Relaxed crystal structures

NaMoO2(AsO4) (Pca21), relaxed in r2SCAN:
{"group": "Pca2_1", "cell": {"a": 15.15, "b": 6.555, "c": 10.07}, "sites": [["Na", "4a", 0.0567, 0.2375, 0], ["Na", "4a", 0.1904, 0.7263, 0.0338], ["Mo", "4a", 0.1007, 0.4871, 0.3369], ["Mo", "4a", 0.1485, 0.9836, 0.7026], ["As", "4a", 0.1035, 0.4903, 0.6792], ["As", "4a", 0.1463, 0.9834, 0.3596], ["O", "4a", 0.0453, 0.4988, 0.5391], ["O", "4a", 0.0412, 0.4984, 0.817], ["O", "4a", 0.0459, 0.9582, 0.634], ["O", "4a", 0.0719, 0.7902, 0.3477], ["O", "4a", 0.0817, 0.1962, 0.358], ["O", "4a", 0.1215, 0.4811, 0.1691], ["O", "4a", 0.1274, 0.9787, 0.8702], ["O", "4a", 0.167, 0.2765, 0.6854], ["O", "4a", 0.1782, 0.6835, 0.6881], ["O", "4a", 0.2032, 0.5183, 0.4045], ["O", "4a", 0.204, 0.9756, 0.5002], ["O", "4a", 0.2095, 0.9792, 0.2228]]}

NaNbMoO6 (R3), relaxed in r2SCAN:
{"group": "R3", "cell": {"a": 5.412, "c": 13.636}, "sites": [["Na", "3a", 0, 0, 0.77], ["Nb", "3a", 0, 0, 0.0163], ["Mo", "3a", 0, 0, 0.5131], ["O", "9b", 0.5509, -0.0042, 0.2422], ["O", "9b", 0.4365, 0.0068, 0.7464]]}

CsNbMoO6 (Ima2), relaxed in r2SCAN:
{"group": "Ima2", "cell": {"a": 7.31, "b": 10.328, "c": 7.616}, "sites": [["Cs", "4b", 0.25, 0.6334, 0], ["Nb", "4a", 0, 0, 0.0184], ["Mo", "4b", 0.25, 0.2495, 0.2483], ["O", "4b", 0.25, 0.9385, 0.0554], ["O", "4b", 0.25, 0.3188, 0.0393], ["O", "8c", 0.0674, 0.1329, 0.2255], ["O", "8c", 0.0694, 0.1281, 0.8567]]}

CsNbMoO6 (Cc), relaxed in r2SCAN:
{"group": "Ia", "cell": {"a": 7.308, "b": 10.356, "c": 7.563, "beta": 90.76}, "sites": [["Cs", "4a", 0.265, 0.6297, 0], ["Nb", "4a", 0.0034, 0.023, 0.024], ["Mo", "4a", 0.2773, 0.2582, 0.2424], ["O", "4a", 0.2473, 0.937, 0.0331], ["O", "4a", 0.2637, 0.319, 0.0268], ["O", "4a", 0.0721, 0.1348, 0.2128], ["O", "4a", 0.4358, 0.1282, 0.2143], ["O", "4a", 0.0678, 0.1327, 0.8407], ["O", "4a", 0.431, 0.1257, 0.8448]]}

CsNbMoO6 (P41), relaxed in r2SCAN:
{"group": "P4_1", "cell": {"a": 7.315, "c": 10.745}, "sites": [["Cs", "4a", 0.2385, 0.2538, 0.635], ["Mo", "4a", 0.2567, 1.0019, 0.0053], ["Nb", "4a", 0.2557, 0.4812, -0.0011], ["O", "4a", 0.2443, 0.2314, 0.9247], ["O", "4a", 0.2472, 0.7478, 0.0307], ["O", "4a", 0.0737, 0.0519, 0.1087], ["O", "4a", 0.452, 0.4293, 0.0993], ["O", "4a", 0.4441, 0.0519, 0.1036], ["O", "4a", 0.0662, 0.428, 0.1079]]}

LiNbMoO6 (R3), relaxed in r2SCAN:
{"group": "R3", "cell": {"a": 5.131, "c": 13.809}, "sites": [["Li", "3a", 0, 0, 0.785], ["Nb", "3a", 0, 0, 0.0095], ["Mo", "3a", 0, 0, 0.5046], ["O", "9b", 0.5951, 0.0021, 0.2319], ["O", "9b", 0.3767, 0.0066, 0.7381]]}

NaTaMoO6 (R3), relaxed in r2SCAN:
{"group": "R3", "cell": {"a": 5.398, "c": 13.552}, "sites": [["Na", "3a", 0, 0, 0.767], ["Ta", "3a", 0, 0, 0.0132], ["Mo", "3a", 0, 0, 0.5109], ["O", "9b", 0.5493, -0.0034, 0.2433], ["O", "9b", 0.4384, 0.0074, 0.7471]]}

LaBiMoO6 (Pcca), relaxed in r2SCAN:
{"group": "Pcca", "cell": {"a": 5.721, "b": 15.997, "c": 5.735}, "sites": [["La", "4c", 0, 0.0785, 0.25], ["Bi", "4c", 0, 0.4245, 0.25], ["Mo", "4c", 0, 0.7465, 0.25], ["O", "4d", 0.25, 0, 0.005], ["O", "4e", 0.25, 0.5, 0.4892], ["O", "8f", 0.1695, 0.1825, 0.9193], ["O", "8f", 0.1698, 0.3248, 0.5819]]}

YBiMoO6 (Pca21), relaxed in r2SCAN:
{"group": "Pca2_1", "cell": {"a": 5.476, "b": 16.052, "c": 5.636}, "sites": [["Y", "4a", 0.5234, 0.4328, 0.995], ["Bi", "4a", 0.4784, 0.0791, 1.0745], ["Mo", "4a", 0.0134, 0.2571, 0.0799], ["O", "4a", 0.1169, 0.1599, 0.219], ["O", "4a", 0.269, 1.0038, 0.354], ["O", "4a", 0.2504, 0.4873, 0.2502], ["O", "4a", 0.6592, 0.2146, 0.3488], ["O", "4a", 0.2235, 0.3025, 0.4457], ["O", "4a", 0.6554, 0.3488, 0.6667]]}

BiScMoO6 (Pca21), relaxed in r2SCAN:
{"group": "Pca2_1", "cell": {"a": 5.128, "b": 16.305, "c": 5.464}, "sites": [["Sc", "4a", 0.5312, 0.4417, 0.995], ["Bi", "4a", 0.4796, 0.0894, 0.0978], ["Mo", "4a", 0.0138, 0.2716, 0.1151], ["O", "4a", 0.1414, 0.1751, 0.2487], ["O", "4a", 0.3461, 0.0306, 0.4346], ["O", "4a", 0.2532, 0.4826, 0.2524], ["O", "4a", 0.6712, 0.2293, 0.3766], ["O", "4a", 0.2043, 0.317, 0.4771], ["O", "4a", 0.6712, 0.3637, 0.6856]]}

LuBiMoO6 (Pca21), relaxed in r2SCAN:
{"group": "Pca2_1", "cell": {"a": 5.386, "b": 16.016, "c": 5.58}, "sites": [["Lu", "4a", 0.5273, 0.4354, 0.995], ["Bi", "4a", 0.4813, 0.0807, 0.088], ["Mo", "4a", 0.0145, 0.2608, 0.0921], ["O", "4a", 0.1169, 0.162, 0.2285], ["O", "4a", 0.2689, 0.0055, 0.3655], ["O", "4a", 0.2515, 0.4852, 0.2506], ["O", "4a", 0.6594, 0.2192, 0.3561], ["O", "4a", 0.2136, 0.3055, 0.4607], ["O", "4a", 0.6589, 0.3535, 0.6721]]}

BiInMoO6 (Pca21), relaxed in r2SCAN:
{"group": "Pca2_1", "cell": {"a": 5.294, "b": 16.027, "c": 5.545}, "sites": [["In", "4a", 0.533, 0.4379, 0.995], ["Bi", "4a", 0.4831, 0.0822, 0.0944], ["Mo", "4a", 0.0117, 0.2635, 0.1034], ["O", "4a", 0.1153, 0.1623, 0.2285], ["O", "4a", 0.2732, 0.0082, 0.3747], ["O", "4a", 0.259, 0.4799, 0.2512], ["O", "4a", 0.6711, 0.2243, 0.3665], ["O", "4a", 0.2089, 0.3042, 0.4668], ["O", "4a", 0.6615, 0.359, 0.6779]]}

YMoSbO6 (Pca21), relaxed in PBEsol:
{"group": "Pca2_1", "cell": {"a": 5.312, "b": 16.38, "c": 5.548}, "sites": [["Y", "4a", 0.5241, 0.433, 0.995], ["Sb", "4a", 0.4456, 0.0833, 0.0719], ["Mo", "4a", 0.0083, 0.2589, 0.0867], ["O", "4a", 0.1403, 0.1616, 0.2125], ["O", "4a", 0.3284, 0.0236, 0.3895], ["O", "4a", 0.2512, 0.4876, 0.2493], ["O", "4a", 0.6811, 0.2196, 0.3565], ["O", "4a", 0.2241, 0.3025, 0.4386], ["O", "4a", 0.6565, 0.3516, 0.6666]]}

BiMoSbO6 (Pca21), relaxed in r2SCAN:
{"group": "Pca2_1", "cell": {"a": 5.527, "b": 16.077, "c": 5.673}, "sites": [["Bi", "4a", 0.5232, 0.4224, 0.9814], ["Sb", "4a", 0.4824, 0.0748, 0.9352], ["Mo", "4a", 0.005, 0.2487, 0.0257], ["O", "4a", 0.0392, 0.137, 0.1145], ["O", "4a", 0.2671, 0.0002, 0.2903], ["O", "4a", 0.2356, 0.4991, 0.2793], ["O", "4a", 0.7062, 0.2358, 0.3001], ["O", "4a", 0.2218, 0.2622, 0.3695], ["O", "4a", 0.5582, 0.3581, 0.6045]]}

LuBiMoO6 (Pca21), relaxed in PBEsol:
{"group": "Pca2_1", "cell": {"a": 5.364, "b": 15.939, "c": 5.543}, "sites": [["Lu", "4a", 0.5281, 0.4352, 0.995], ["Bi", "4a", 0.4844, 0.0807, 0.095], ["Mo", "4a", 0.0126, 0.2599, 0.0937], ["O", "4a", 0.1152, 0.1605, 0.2286], ["O", "4a", 0.2613, 0.0025, 0.3644], ["O", "4a", 0.2514, 0.4851, 0.2502], ["O", "4a", 0.6639, 0.2185, 0.3543], ["O", "4a", 0.2141, 0.3043, 0.4585], ["O", "4a", 0.6595, 0.3538, 0.6724]]}
